Relaxed crystal structures

TaNb4Fe4P4 (I4/m), relaxed in r2SCAN:
{"group": "I4/m", "cell": {"a": 10.077, "c": 3.487}, "sites": [["Ta", "2a", 0, 0, 0], ["Nb", "8h", 0.304, 0.3699, 0], ["Fe", "8h", 0.1032, 0.5812, 0], ["P", "8h", 0.0567, 0.2533, 0]]}

TaNb4Mn4P4 (I4/m), relaxed in r2SCAN:
{"group": "I4/m", "cell": {"a": 10.076, "c": 3.522}, "sites": [["Ta", "2a", 0, 0, 0], ["Nb", "8h", 0.3018, 0.3725, 0], ["Mn", "8h", 0.1022, 0.5798, 0], ["P", "8h", 0.0584, 0.2524, 0]]}

TaNb4Fe4As4 (I4/m), relaxed in r2SCAN:
{"group": "I4/m", "cell": {"a": 10.38, "c": 3.595}, "sites": [["Ta", "2a", 0, 0, 0], ["Nb", "8h", 0.3033, 0.3739, 0], ["Fe", "8h", 0.0982, 0.5791, 0], ["As", "8h", 0.0616, 0.2509, 0]]}

TaNb4Fe4Ge4 (I4/m), relaxed in r2SCAN:
{"group": "I4/m", "cell": {"a": 10.511, "c": 3.554}, "sites": [["Ta", "2a", 0, 0, 0], ["Nb", "8h", 0.3017, 0.3758, 0], ["Fe", "8h", 0.0973, 0.5818, 0], ["Ge", "8h", 0.0634, 0.2483, 0]]}

TaNb4Fe4Si4 (I4/m), relaxed in r2SCAN:
{"group": "I4/m", "cell": {"a": 10.397, "c": 3.454}, "sites": [["Ta", "2a", 0, 0, 0], ["Nb", "8h", 0.3008, 0.3724, 0], ["Fe", "8h", 0.0992, 0.5829, 0], ["Si", "8h", 0.0602, 0.2496, 0]]}
